Relaxed structures: C2/m Nb2Se(001) on Fm-3m Au(110)

3 cells of Nb2Se(001) on 6 of Au(110), with [130] along [1-1-4]; the film is strained by +1.8% and −2.0% in the plane and +0.1% along its normal. The learned potential PET-MAD placed the film on the substrate, for up to three pairs of terminations. DFT then relaxed up to 6 Å on each side of the interface, with the rest of the substrate held and the rest of the film rigid, and the same atoms of each slab alone.

The interface (48 Au, 48 Nb and 24 Se atoms), relaxed in r2SCAN+rVV10:
120
Lattice="2.9074 8.2232 0 -8.722 0 0 0 0 43.2" pbc="T T F"
Au -7.262 2.052 7.336
Au -4.355 2.052 7.336
Au -1.448 2.052 7.336
Au -4.355 6.164 7.336
Au -1.448 6.164 7.336
Au 1.46 6.164 7.336
Au -5.81 4.108 8.594
Au -2.903 4.108 8.594
Au 0.004 4.108 8.594
Au -5.81 8.22 8.594
Au -2.903 8.22 8.594
Au 0.004 8.22 8.594
Au -7.264 2.054 10.178
Au -4.357 2.054 10.178
Au -1.45 2.054 10.178
Au -4.357 6.166 10.178
Au -1.45 6.166 10.178
Au 1.458 6.166 10.178
Au -8.72 0.001 11.593
Au -5.813 0.001 11.593
Au -2.906 0.001 11.593
Au -5.813 4.112 11.593
Au -2.906 4.112 11.593
Au 0.001 4.112 11.593
Au -7.273 2.048 13.093
Au -4.381 2.067 13.075
Au -1.438 2.055 13.083
Au -4.37 6.176 13.087
Au -1.466 6.156 13.063
Au 1.464 6.157 13.084
Au -2.92 0.002 14.408
Au -5.836 0.009 14.512
Au -5.825 4.091 14.533
Au -2.908 4.088 14.489
Au 0.005 4.092 14.499
Au -0.01 0.001 14.562
Au -4.411 2.064 16.02
Au 1.459 6.116 16.014
Au -4.368 6.159 16.018
Au -1.493 6.15 15.975
Au -7.308 2.035 16.14
Au -1.401 2.027 16.064
Au -2.926 0.001 17.158
Au -0.059 4.146 17.336
Au -2.964 8.174 17.334
Au -2.883 4.049 17.35
Au -5.747 4.147 17.412
Au 2.835 8.064 17.532
Se -4.765 0.51 19.726
Nb -4.079 3.034 19.707
Nb -6.051 5.844 19.706
Se 0.073 5.95 19.706
Nb -2.119 0.253 19.772
Se -6.739 3.216 19.83
Se -1.477 2.799 20.145
Se -3.405 5.598 20.149
Se -8.199 0.125 20.248
Nb -1.485 6.924 21.741
Nb -6.307 1.456 21.791
Nb 0.452 4.209 21.78
Nb -5.27 4.261 21.929
Nb -3.341 1.522 21.972
Nb 1.511 6.979 21.953
Nb -0.513 1.464 22.214
Nb -2.438 4.198 22.151
Nb -4.363 6.929 22.206
Nb -5.258 0.166 24.06
Nb -7.193 2.911 24.058
Nb -0.414 5.65 24.052
Nb -2.438 0.092 24.255
Nb -4.377 2.833 24.255
Nb -6.315 5.574 24.255
Nb -8.173 0.18 24.489
Nb -1.389 2.921 24.489
Nb -3.327 5.662 24.489
Se -6.256 1.523 26.078
Se 0.528 4.264 26.078
Se -1.411 7.005 26.078
Se -1.017 1.099 26.462
Se -2.955 3.84 26.462
Se -4.893 6.581 26.462
Nb -3.638 1.306 26.632
Nb -5.576 4.047 26.632
Nb 1.208 6.788 26.632
Nb -1.778 0.597 28.924
Nb -3.717 3.338 28.924
Nb -5.655 6.08 28.924
Se -4.4 0.805 29.091
Se -6.338 3.546 29.091
Se 0.446 6.287 29.091
Se -7.882 0.382 29.471
Se -1.098 3.123 29.471
Se -3.037 5.864 29.471
Nb -5.963 1.73 31.066
Nb 0.821 4.471 31.066
Nb -1.117 7.212 31.066
Nb -2.97 1.82 31.298
Nb -4.908 4.561 31.298
Nb 1.876 7.302 31.298
Nb -0.153 1.751 31.482
Nb -2.092 4.492 31.482
Nb -4.03 7.233 31.482
Nb -4.957 0.406 33.402
Nb -6.895 3.147 33.402
Nb -0.111 5.888 33.402
Nb -2.08 0.385 33.566
Nb -4.018 3.126 33.566
Nb -5.956 5.867 33.566
Nb -7.81 0.439 33.822
Nb -1.026 3.18 33.822
Nb -2.964 5.921 33.822
Se -5.981 1.736 35.488
Se 0.803 4.477 35.488
Se -1.135 7.218 35.488
Nb -3.336 1.549 35.624
Nb -5.274 4.29 35.624
Nb 1.51 7.031 35.624
Se -0.722 1.342 35.84
Se -2.66 4.083 35.84
Se -4.598 6.824 35.84

The strained slab of C2/m Nb2Se(001) alone (48 Nb and 24 Se atoms), relaxed in r2SCAN+rVV10:
72
Lattice="2.9074 8.2232 0 -8.722 0 0 0 0 30.24" pbc="T T F"
Se -4.751 0.505 7.03
Se -6.689 3.246 7.03
Se 0.095 5.987 7.03
Nb -2.148 0.288 7.253
Nb -4.086 3.029 7.253
Nb -6.024 5.771 7.253
Se -8.223 0.105 7.429
Se -1.439 2.846 7.429
Se -3.377 5.587 7.429
Nb -6.369 1.414 9.081
Nb 0.414 4.155 9.081
Nb -1.524 6.896 9.081
Nb -3.369 1.48 9.316
Nb -5.307 4.221 9.316
Nb 1.477 6.962 9.316
Nb -0.518 1.439 9.492
Nb -2.456 4.18 9.492
Nb -4.394 6.921 9.492
Nb -5.289 0.129 11.399
Nb -7.227 2.87 11.399
Nb -0.443 5.611 11.399
Nb -2.47 0.052 11.601
Nb -4.408 2.794 11.601
Nb -6.347 5.535 11.601
Nb -8.205 0.14 11.835
Nb -1.421 2.881 11.835
Nb -3.359 5.622 11.835
Se -6.288 1.483 13.425
Se 0.496 4.224 13.425
Se -1.442 6.965 13.425
Se -1.049 1.059 13.808
Se -2.987 3.8 13.808
Se -4.925 6.542 13.808
Nb -3.669 1.266 13.979
Nb -5.608 4.007 13.979
Nb 1.176 6.748 13.979
Nb -1.81 0.558 16.27
Nb -3.748 3.299 16.27
Nb -5.686 6.04 16.27
Se -4.432 0.765 16.437
Se -6.37 3.506 16.437
Se 0.414 6.248 16.437
Se -7.914 0.343 16.817
Se -1.13 3.084 16.817
Se -3.068 5.825 16.817
Nb -5.994 1.69 18.413
Nb 0.789 4.431 18.413
Nb -1.149 7.173 18.413
Nb -3.001 1.78 18.644
Nb -4.939 4.521 18.644
Nb 1.844 7.262 18.644
Nb -0.185 1.712 18.828
Nb -2.123 4.453 18.828
Nb -4.061 7.194 18.828
Nb -4.989 0.366 20.748
Nb -6.927 3.107 20.748
Nb -0.143 5.848 20.748
Nb -2.111 0.345 20.912
Nb -4.05 3.086 20.912
Nb -5.988 5.827 20.912
Nb -7.842 0.399 21.168
Nb -1.058 3.14 21.168
Nb -2.996 5.881 21.168
Se -6.013 1.696 22.834
Se 0.771 4.438 22.834
Se -1.167 7.179 22.834
Nb -3.367 1.51 22.97
Nb -5.305 4.251 22.97
Nb 1.478 6.992 22.97
Se -0.753 1.303 23.186
Se -2.692 4.044 23.186
Se -4.63 6.785 23.186
